Relaxed structures from a DFT study of antisite disorder in RuAl (Pm-3m); long-range order parameter 0.00, where 1 is ordered and 0 random

They can include metastable forms, forms that only their symmetry keeps from distorting, and reference structures, such as a clean host or a free molecule. Many lattices were held, and may come from another functional. Learned potentials proposed many of the starting structures, and made any amorphous part.

A periodic cell (106 Al and 106 Ru atoms), relaxed in PBEsol with the lattice free:
212
Lattice="0.0421 -12.9654 6.9824 2.773 -5.8373 -12.6516 13.4883 2.9672 3.044" pbc="T T T"
Ru 4.194 -7.71 -10.698
Al 2.598 -5.642 -10.059
Al 5.516 -5.656 -9.892
Ru 8.157 -5.674 -9.777
Al 10.769 -5.734 -9.822
Al 2.739 -9.354 -9.186
Al 13.547 -3.086 -9.243
Ru 5.54 -9.363 -8.999
Ru 12.182 -7.422 -8.096
Al 6.886 -7.264 -8.064
Ru 9.483 -7.332 -8.149
Al 4.167 -7.407 -8.035
Ru 14.868 -4.849 -7.729
Ru 6.597 -4.59 -7.713
Al 9.421 -4.752 -7.602
Ru 12.09 -4.816 -7.566
Al 3.899 -4.713 -7.627
Al 4.262 -11.029 -7.511
Al 9.58 -11.039 -7.508
Ru 6.98 -11.191 -7.355
Ru 13.44 -2.767 -6.719
Ru 10.829 -2.75 -6.62
Al 10.889 -8.957 -6.464
Al 8.32 -2.545 -6.547
Al 2.723 -9.138 -6.375
Ru 8.381 -9.033 -6.386
Al 13.457 -9.003 -6.427
Al 5.794 -9.154 -6.329
Ru 5.42 -15.28 -6.169
Ru 16.112 -8.997 -6.249
Al 2.934 -15.368 -5.963
Ru 2.643 -6.681 -6.034
Ru 13.472 -6.464 -5.989
Al 8.114 -6.461 -5.928
Ru 10.789 -6.469 -5.933
Ru 5.37 -6.366 -5.942
Al 8.263 -12.802 -5.734
Al 5.6 -12.731 -5.734
Al 11.074 -12.826 -5.629
Al 2.776 -12.71 -5.625
Al 14.714 -4.373 -5.121
Al 6.731 -4.349 -5.141
Ru 12.09 -4.46 -4.987
Al 3.792 -4.387 -5.038
Ru 4.145 -10.798 -4.95
Ru 9.329 -4.365 -4.911
Al 14.966 -10.788 -4.69
Al 12.271 -10.687 -4.7
Al 9.499 -10.646 -4.665
Ru 7.023 -10.831 -4.567
Al 12.165 -1.908 -4.622
Ru 14.774 -1.774 -4.584
Ru 6.851 -17.065 -4.52
Al 6.74 -1.564 -4.539
Ru 4.136 -16.984 -4.441
Al 4.163 -8.2 -4.447
Ru 6.876 -8.075 -4.294
Al 14.669 -8.137 -4.306
Ru 9.59 -1.61 -4.262
Ru 12.142 -8.121 -4.235
Al 9.565 -8.038 -4.234
Al 6.79 -14.507 -4.018
Ru 12.215 -14.513 -4.002
Ru 4.149 -14.083 -3.944
Al 9.657 -14.415 -3.821
Al 5.503 -6.069 -3.362
Ru 13.66 -6.05 -3.253
Al 2.611 -5.937 -3.335
Al 8.226 -6.02 -3.235
Ru 10.835 -6.018 -3.198
Al 13.449 -12.479 -3.045
Al 5.49 -12.206 -2.966
Ru 10.886 -12.17 -3.019
Al 2.751 -12.078 -2.895
Al 13.549 -3.513 -2.908
Al 8.064 -3.333 -2.884
Al 8.324 -12.123 -2.793
Al 10.838 -3.502 -2.847
Ru 2.692 -3.374 -2.8
Al 5.261 -3.333 -2.77
Ru 13.654 -9.903 -2.664
Al 5.568 -9.652 -2.672
Ru 2.856 -9.57 -2.68
Al 5.404 -16.043 -2.458
Al 10.908 -9.696 -2.532
Ru 8.347 -9.519 -2.514
Ru 2.804 -15.953 -2.295
Ru 8.098 -15.957 -2.328
Ru 10.835 -16.094 -2.233
Al 1.551 -1.152 -1.956
Ru 14.706 -1.455 -1.874
Ru 6.703 -1.37 -1.893
Ru 4.141 -1.177 -1.871
Ru 1.24 -7.577 -1.751
Al 12.181 -1.294 -1.771
Al 9.368 -1.351 -1.727
Al 14.805 -7.789 -1.641
Ru 12.233 -7.727 -1.633
Al 4.005 -7.628 -1.575
Ru 6.723 -7.501 -1.627
Ru 14.884 -13.911 -1.531
Al 9.58 -7.529 -1.506
Ru 4.189 -5.167 -1.388
Al 4.044 -13.903 -1.292
Ru 9.527 -13.896 -1.312
Ru 12.153 -14.039 -1.246
Al 6.951 -13.858 -1.187
Al 14.891 -5.157 -1.196
Ru 12.32 -5.127 -1.099
Al 1.494 -5.144 -1.039
Al 12.17 -11.436 -0.888
Al 15.008 -11.394 -0.872
Ru 4.081 -11.326 -0.883
Ru 6.839 -11.313 -0.921
Al 6.723 -5.074 -0.928
Al 9.688 -4.979 -0.933
Ru 1.323 -11.257 -0.772
Ru 9.596 -11.223 -0.651
Al 13.437 -3.041 -0.261
Al 2.874 -2.89 -0.275
Ru 8.1 -2.992 -0.156
Ru 5.407 -2.948 -0.164
Ru 10.89 -2.82 -0.235
Al 8.12 -9.193 0.028
Ru 13.566 -9.501 0.14
Al 2.685 -9.322 0.05
Al 5.473 -9.306 0.052
Al 10.977 -9.216 0.124
Ru 2.731 -0.274 0.217
Ru 7.998 -0.347 0.187
Al 10.68 -0.292 0.237
Al 13.658 -0.321 0.175
Ru 5.397 -0.233 0.224
Al 5.371 -15.598 0.331
Ru 2.845 -15.602 0.425
Al 13.571 -6.838 0.498
Ru 2.751 -6.709 0.5
Ru 5.388 -6.781 0.589
Ru 8.187 -6.684 0.594
Ru 10.897 -6.738 0.611
Al 13.723 -13.227 0.671
Ru 5.386 -13.067 0.694
Al 10.732 -13.137 0.786
Ru 2.704 -12.786 0.819
Ru 8.164 -12.92 0.927
Al 12.095 1.771 1.149
Ru 9.536 1.667 1.355
Al 4.188 -4.712 1.468
Al 12.087 -4.662 1.452
Ru 9.446 -4.569 1.54
Ru 6.836 -4.577 1.591
Al 6.72 -11.016 1.665
Al 1.42 -4.807 1.659
Ru 4.136 -10.808 1.77
Al 9.478 -10.832 1.826
Al 12.292 -10.952 1.904
Ru 1.342 -10.911 1.891
Al 14.909 -10.91 1.892
Ru 6.778 -2.005 1.903
Al 12.091 -2.015 1.894
Al 4.142 -1.947 1.865
Ru 9.44 -1.927 1.859
Ru 6.836 -8.404 2.138
Ru 1.421 -8.304 2.159
Al 4.086 -8.223 2.223
Ru 9.485 -8.275 2.284
Al 12.185 -8.318 2.345
Ru 1.41 -14.587 2.528
Al 3.948 -14.512 2.481
Al 10.653 0.078 3.032
Al 13.543 0.184 3.015
Ru 13.513 2.694 3.008
Ru 5.495 -6.255 3.18
Ru 2.843 -6.209 3.234
Ru 8.18 -6.241 3.165
Al 13.558 -6.204 3.22
Ru 10.964 -6.263 3.336
Ru 5.453 -12.589 3.437
Ru 2.8 -12.456 3.42
Ru 13.284 -3.601 3.547
Al 13.729 -12.677 3.576
Al 8.115 -12.606 3.553
Al 10.86 -12.557 3.602
Al 10.627 -3.693 3.573
Ru 5.383 -3.586 3.556
Ru 8.045 -3.6 3.56
Ru 8.164 -10.066 3.84
Al 5.551 -10.086 3.865
Al 2.818 -9.96 3.891
Ru 10.847 -10.039 3.895
Ru 13.554 -10.005 4.004
Al 1.534 -7.824 4.646
Al 12.036 -1.625 4.598
Al 6.907 -7.936 4.659
Ru 4.318 -8.005 4.866
Ru 9.463 -7.967 4.881
Al 12.183 -8.022 5.044
Ru 9.427 -5.265 5.349
Al 12.24 -5.249 5.343
Ru 4.121 -11.616 5.518
Ru 6.82 -11.713 5.607
Ru 9.498 -11.651 5.577
Ru 12.234 -11.705 5.615
Al 1.526 -11.562 5.588
Al 5.386 -9.689 6.552
Al 8.235 -9.732 6.551
Ru 10.813 -9.646 6.556
Ru 13.572 -9.586 6.644
Ru 10.897 -6.938 6.929
Ru 13.613 -6.866 7.14
Ru 6.725 -11.143 8.247
Al 12.159 -8.545 8.552

A periodic cell (106 Al and 106 Ru atoms), relaxed in PBEsol with the lattice free:
212
Lattice="-2.6685 6.6834 -12.7296 2.7302 -12.6493 -6.0205 -13.7892 -3.2726 0.149" pbc="T T T"
Al -2.509 -6.332 -18.423
Ru -3.899 -4.208 -17.447
Al -1.256 -4.159 -17.43
Ru -12.305 -7.452 -17.157
Ru -9.549 -7.446 -17.148
Ru -6.901 -7.551 -16.91
Ru -11.103 -2.651 -15.871
Ru -5.26 -5.905 -15.788
Ru -2.636 -5.807 -15.82
Ru -10.861 -9.327 -15.731
Al 0.187 -5.802 -15.746
Ru -8.195 -9.292 -15.561
Ru -5.288 -3.221 -15.51
Al -8.155 -3.139 -15.521
Al -2.69 -2.992 -15.451
Al -10.935 -6.237 -15.449
Al -8.166 -5.94 -15.428
Al -13.696 -6.269 -15.173
Ru -4.107 -0.995 -14.514
Ru -1.468 -0.869 -14.354
Al -4.008 -7.531 -14.281
Al -12.499 -4.063 -14.331
Ru -6.782 -7.534 -14.196
Ru -1.271 -7.374 -14.168
Ru -9.732 -4.386 -14.203
Al -4.185 1.717 -14.178
Al -6.893 2.143 -14.219
Ru -7.095 -1.41 -14.119
Ru -12.35 -10.672 -13.996
Al -9.866 -1.616 -13.984
Al -9.474 -8.021 -13.855
Ru -1.291 -4.639 -13.862
Al -15.123 -1.678 -13.901
Al -4.049 -4.814 -13.778
Ru -6.77 -4.436 -13.755
Ru -12.134 -7.986 -13.741
Ru -12.563 -1.457 -13.743
Al -5.198 -2.515 -12.898
Al -11.076 0.495 -12.919
Al -5.469 -9.31 -12.805
Al -10.974 -5.935 -12.753
Al -2.478 -2.581 -12.814
Al -8.343 0.48 -12.841
Ru -5.33 3.546 -12.819
Al -2.782 3.926 -12.808
Al -13.813 0.555 -12.688
Ru -2.717 -9.11 -12.617
Al -8.113 -6.106 -12.577
Ru -13.503 -5.801 -12.647
Ru -5.552 0.36 -12.597
Ru -8.091 -9.633 -12.528
Ru -0.045 -8.954 -12.529
Ru -8.398 3.315 -12.489
Al -8.528 -3.153 -12.289
Al -2.952 -0.045 -12.301
Ru -5.285 -6.496 -12.16
Al -2.514 -6.452 -12.194
Ru -11.222 -3.41 -12.223
Ru -16.353 3.159 -12.218
Ru -13.73 3.157 -12.21
Al -10.837 -9.652 -12.143
Ru 0.172 -6.31 -12.107
Al -13.914 -3.349 -12.132
Al -11.055 3.15 -12.148
Ru -9.726 -1.051 -11.374
Al -6.414 -4.312 -11.281
Ru -3.679 -4.251 -11.308
Al -1.118 -4.213 -11.297
Ru -9.504 -7.588 -11.164
Al -12.37 -1.346 -11.172
Al -4.213 2.058 -11.162
Al -1.463 2.082 -11.203
Al -12.22 -7.527 -11.142
Al -6.813 -1.35 -11.1
Al -6.822 2.001 -11.138
Al -6.895 -7.963 -11.025
Al -6.785 4.72 -10.981
Ru -4.084 -10.751 -10.938
Ru -1.447 -10.667 -10.933
Al -6.872 -10.93 -10.754
Al -4.095 -8.178 -10.707
Ru -4.263 -1.555 -10.725
Ru -12.261 1.211 -10.737
Ru -4.058 4.877 -10.713
Al -9.809 -4.87 -10.649
Ru -1.492 -1.749 -10.63
Ru -15.084 1.384 -10.623
Al -9.591 1.506 -10.633
Al -12.256 -11.253 -10.499
Ru -1.363 -7.981 -10.483
Al -12.503 -4.838 -10.507
Ru -9.587 -10.997 -10.345
Al -5.309 -5.906 -9.669
Ru -5.609 0.409 -9.655
Ru -2.866 0.505 -9.749
Al -2.636 -6.002 -9.603
Ru -8.141 -3.148 -9.642
Ru -11.087 -2.81 -9.555
Ru -13.886 -2.724 -9.572
Al 0.084 -6.067 -9.459
Ru -8.212 3.276 -9.438
Al -10.922 -9 -9.275
Al -8.323 -0.464 -9.294
Al -8.231 -9.197 -9.239
Ru -5.499 -3.284 -9.211
Ru -5.403 3.157 -9.19
Al -8.44 -6.437 -9.082
Al -2.928 -3.196 -9.057
Al -10.978 -0.35 -9.102
Al -13.78 -0.193 -9.082
Al -2.734 3.244 -9.117
Ru -11.094 -13.141 -9.043
Al -2.71 -9.58 -8.998
Ru -11.071 -6.484 -9.031
Al 0.12 -3.252 -8.989
Ru -5.526 -9.507 -8.949
Al 0.051 -9.523 -8.94
Al -8.53 -12.921 -8.813
Al -1.449 -1.159 -8.157
Al -9.899 -4.389 -8.054
Ru -4.152 -1.143 -8.075
Al -12.272 1.73 -8.119
Ru -12.554 -4.418 -8.006
Ru -9.4 1.34 -7.984
Ru -12.25 -10.886 -7.922
Al -9.717 -10.877 -7.797
Al -4.237 -7.64 -7.765
Ru -6.673 -1.355 -7.792
Ru -1.552 -7.421 -7.675
Ru -6.685 -5.25 -7.697
Ru -3.884 -5.16 -7.67
Ru -6.848 1.4 -7.719
Al -6.875 -11.045 -7.591
Al -4.141 1.507 -7.595
Ru -1.439 1.499 -7.63
Ru -12.46 -1.779 -7.459
Ru -9.673 -1.765 -7.462
Al -4.002 -11.229 -7.404
Al -6.879 -7.819 -7.413
Al -1.343 -4.806 -7.385
Al -1.182 -11.379 -7.339
Ru 1.456 -11.277 -7.301
Ru -12.41 -8.183 -7.302
Ru -9.589 -8.078 -7.266
Ru -9.746 -14.577 -7.086
Al -7.926 -3.279 -6.725
Al -5.268 -3.177 -6.73
Ru -13.769 0.344 -6.516
Ru 0.121 -9.273 -6.396
Ru -11.04 -6.004 -6.369
Ru -0.081 -2.793 -6.437
Ru -11.041 0.289 -6.361
Ru -2.777 -2.766 -6.326
Al -11.033 -12.495 -6.186
Ru -8.354 -12.419 -6.165
Al -2.514 -9.255 -6.201
Al -8.491 -5.948 -6.243
Ru -5.553 -12.587 -6.106
Ru -2.696 -0.082 -6.066
Al -13.807 -3.464 -6.029
Al -11.164 -3.405 -6.013
Ru -8.154 0.004 -6.009
Ru -2.577 -12.935 -5.88
Ru -8.323 -9.704 -5.859
Al -5.567 -9.505 -5.884
Al 0.11 -6.661 -5.943
Ru -5.415 -0.029 -5.949
Al -11.04 -9.76 -5.782
Al -2.81 -6.5 -5.727
Ru -5.313 -6.666 -5.582
Al -1.471 2.012 -5.105
Al -9.729 -1.49 -4.906
Al -12.439 -1.184 -4.935
Al -12.485 -7.629 -4.802
Al -6.734 -1.819 -4.816
Al -9.774 -7.679 -4.683
Ru -7.009 -4.468 -4.661
Al -4.311 -4.372 -4.661
Al -1.478 -4.32 -4.717
Al -3.984 -11.248 -4.616
Al -7.141 -7.824 -4.515
Ru -1.305 -1.559 -4.448
Al -4.025 -1.544 -4.412
Ru -6.914 -11.256 -4.276
Ru -1.384 -8.112 -4.34
Ru 1.371 -8.142 -4.271
Ru -12.409 -4.997 -4.324
Al -9.579 -4.656 -4.274
Ru -9.682 -11.357 -4.186
Al -3.967 -8.161 -3.998
Ru -0.102 -5.938 -3.357
Ru -2.555 0.475 -3.401
Ru -11.15 -9.25 -3.258
Ru -11.157 -2.78 -3.312
Al -7.958 0.041 -3.292
Ru -2.998 -6.059 -3.242
Al -13.698 -3.037 -3.143
Ru -5.373 0.274 -3.15
Al -5.706 -6.194 -3.011
Ru -8.373 -2.537 -3.047
Ru -2.71 -3.17 -2.948
Ru -5.585 -2.921 -2.888
Ru -8.467 -6.477 -2.824
Al -0.001 -3.163 -2.849
Al -11.012 -6.513 -2.676
Ru -1.381 -1.242 -1.756
Ru -7.193 -4.529 -1.737
Al -9.804 -4.29 -1.681
Al -4.018 -1.476 -1.638
Ru -12.409 -4.631 -1.545
Al -6.918 -1.67 -1.223
Al -9.825 -1.758 -1.049

A periodic cell (106 Al and 106 Ru atoms), relaxed in PBEsol with the lattice free:
212
Lattice="0.0584 -6.1049 12.126 -9.111 9.1939 6.0377 -11.9918 -9.0289 -3.0272" pbc="T T T"
Ru -13.452 -7.735 -1.663
Ru -10.404 -7.677 -1.534
Al -12.024 -6.187 -0.242
Al -5.816 -3.074 -0.191
Ru -14.961 -6.167 -0.01
Al -11.785 -9.113 0.069
Ru -8.785 -6.17 0.061
Al -8.887 -3.004 0.121
Ru -16.6 -4.573 1.249
Ru -7.253 -4.46 1.336
Ru -13.312 -7.641 1.373
Al -13.528 -4.535 1.427
Al -10.535 -4.552 1.486
Ru -13.566 -1.597 1.507
Ru -4.664 -1.215 1.52
Al -7.229 -1.865 1.63
Ru -10.681 -1.475 1.595
Al -4.834 1.674 1.585
Al -1.69 -1.325 1.731
Ru -10.322 -7.794 1.814
Ru -14.602 0.624 2.377
Ru -15.078 -6.12 2.71
Al -3.202 -3.142 2.713
Ru -8.744 -0.319 2.701
Al -12.162 0.067 2.827
Al -18.173 0.044 2.945
Al -6.432 3.271 2.912
Al -8.816 -5.831 2.959
Ru -14.975 -3.233 3.017
Al -17.665 -3.045 2.967
Ru -9.136 -3.043 3.042
Al -21.026 0.084 3.032
Ru -3.281 0.266 3
Ru -8.945 3.189 3.02
Al -12.197 -9.083 3.088
Al -12.128 -6.266 3.075
Al -5.875 -5.912 3.096
Al -6.226 -0.042 3.121
Ru -11.989 -3.172 3.167
Ru -6.045 -3.131 3.347
Ru -12.238 2.545 3.256
Al -15.903 -0.985 3.835
Al -10.205 1.233 4.087
Ru -1.798 -1.483 4.308
Ru -10.597 -1.326 4.309
Ru -16.599 1.498 4.264
Ru -4.94 1.789 4.349
Al -19.626 -1.612 4.357
Al -4.416 -1.632 4.424
Ru -13.5 -1.278 4.403
Al -10.238 -7.624 4.497
Ru -13.527 4.598 4.514
Ru -10.907 4.682 4.508
Ru -14.03 -7.684 4.62
Ru -10.57 -4.884 4.645
Ru -13.485 -4.849 4.598
Al -16.159 -4.745 4.608
Al -13.884 1.354 4.601
Ru -7.583 1.408 4.585
Al -7.727 4.783 4.584
Al -10.455 -10.675 4.661
Al -7.239 -7.658 4.727
Al -4.607 -4.346 4.828
Ru -7.871 -1.356 4.805
Al -13.565 -10.319 4.864
Al -7.811 -4.151 4.914
Al -18.14 -3.048 5.705
Ru -3.307 0.201 5.653
Al -12.081 2.88 5.743
Ru -11.982 -2.976 5.792
Al -14.764 -2.929 5.765
Al -9.268 3.039 5.768
Al -12.097 -6.393 5.935
Ru -15.319 2.959 5.923
Al -9.563 6.237 5.95
Ru -11.831 -8.997 5.951
Al -5.897 -0.118 6.005
Al -12.01 0.026 6.026
Ru -8.894 -9.105 6.062
Ru -8.716 -6.247 6.15
Al -17.905 0.326 6.098
Ru -12.032 -11.931 6.209
Ru -0.125 -2.98 6.198
Al -2.795 -2.797 6.222
Ru -6.084 -2.719 6.225
Ru -5.9 3.214 6.244
Ru -12.131 6.339 6.213
Ru -6.051 -5.861 6.256
Ru -2.981 -5.392 6.288
Ru -9.569 -2.622 6.297
Al -15.201 0.04 6.292
Ru -9.411 0.239 6.347
Al -14.757 -6.096 6.422
Al -15.156 -8.89 6.553
Ru -16.641 -4.414 7.16
Al -13.608 4.395 7.226
Ru -7.887 4.731 7.166
Ru -10.517 -4.757 7.326
Al -7.535 1.657 7.263
Al -10.392 -10.585 7.385
Ru -7.887 -4.27 7.437
Al -16.618 -1.827 7.437
Ru -13.567 1.639 7.37
Ru -10.636 4.423 7.375
Al -13.269 -4.356 7.537
Ru -13.454 -1.501 7.533
Ru -7.156 -7.813 7.639
Al -10.418 -7.547 7.551
Al -7.756 -1.356 7.6
Al -4.565 1.478 7.586
Ru -4.34 -7.273 7.723
Al -19.354 -4.172 7.733
Al -4.665 -4.16 7.711
Ru -13.54 -10.414 7.847
Ru -13.156 -7.675 7.826
Al -16.776 -7.032 7.761
Al -19.544 -1.457 7.8
Ru -4.207 -1.35 7.773
Al -10.797 1.938 7.828
Al -1.27 -4.576 7.912
Al -10.738 -1.074 7.928
Ru -16.467 1.67 7.973
Al -6.336 3.332 8.774
Al -5.589 -9.356 8.949
Ru -9.109 -9.133 8.929
Al -8.945 -12.199 8.956
Ru -8.886 -6.066 9.033
Ru -14.893 -5.808 9.007
Ru -6.104 -5.796 8.97
Ru -6.334 -2.738 9.042
Ru -11.685 -11.873 9.115
Ru -15.307 -8.794 9.102
Al -15.02 -3.01 9.135
Al -11.734 -3.016 9.093
Al -14.885 -0.011 9.051
Al -8.965 0.586 9.068
Al -11.768 -9.298 9.185
Al -11.9 -5.913 9.201
Ru -9.223 -3.153 9.202
Al -17.754 -0.103 9.206
Ru -6.189 0.185 9.195
Ru -8.868 6.296 9.166
Ru -3.121 -5.574 9.26
Al -2.864 -2.948 9.337
Ru -17.914 -2.792 9.314
Ru -12.416 0.55 9.332
Ru -12.327 3.41 9.282
Ru -8.952 3.263 9.36
Ru -18.271 -5.834 9.479
Al -7.381 -7.758 10.213
Al -13.483 -7.689 10.395
Ru -4.564 -7.635 10.405
Ru -10.445 -0.921 10.356
Al -10.609 4.947 10.393
Ru -7.454 -10.614 10.518
Al -4.864 -4.253 10.519
Ru -13.434 -1.541 10.519
Ru -13.605 -10.515 10.63
Al -10.265 -7.66 10.612
Al -16.372 -7.164 10.624
Al -16.508 -4.479 10.648
Ru -13.263 -4.266 10.553
Ru -4.51 -1.713 10.632
Al -7.88 -1.3 10.56
Al -10.152 -10.74 10.744
Al -7.392 1.824 10.68
Al -1.189 -4.463 10.802
Ru -7.518 -4.418 10.806
Al -19.588 -4.174 10.829
Al -10.728 1.854 10.771
Al -10.136 -4.797 10.922
Ru -16.189 -1.331 10.876
Al -13.42 2.026 11.083
Al -11.549 -2.66 11.689
Ru -11.927 -6.384 11.867
Ru -14.584 -6.012 11.924
Ru -11.884 -9.232 12.027
Al -6.115 -6.219 11.956
Al -3.148 -6.017 11.978
Al -5.828 -0.051 12.037
Al -15.079 -9.061 12.074
Ru -12.133 0.099 12.121
Al -9.079 3.393 12.067
Ru -8.66 -6.538 12.156
Al -18.298 -6.205 12.158
Ru -15.084 -3.26 12.239
Ru -17.893 -2.864 12.184
Ru -9.09 -2.81 12.24
Al -6.268 -2.732 12.154
Al -2.971 -3.025 12.262
Al -14.656 -0.037 12.305
Al -9.667 -0.159 12.535
Al -12.884 -4.369 13.084
Ru -16.428 -7.424 13.441
Ru -13.278 -1.865 13.411
Ru -10.269 -4.813 13.536
Al -16.626 -4.686 13.5
Ru -7.536 -4.544 13.496
Ru -7.522 -1.045 13.513
Al -7.802 1.402 13.458
Ru -19.631 -4.671 13.595
Ru -4.551 -1.671 13.633
Ru -16.434 -1.323 13.62
Ru -10.612 1.986 13.582
Al -10.79 -2.055 14.012
Ru -12.089 -0.038 14.688
Al -14.973 -2.964 15.096
Ru -9.385 -0.036 15.129
Al -5.963 0.016 15.148
Al -9.049 2.678 15.427
Al -11.137 1.446 16.324
Ru -7.497 1.286 16.934
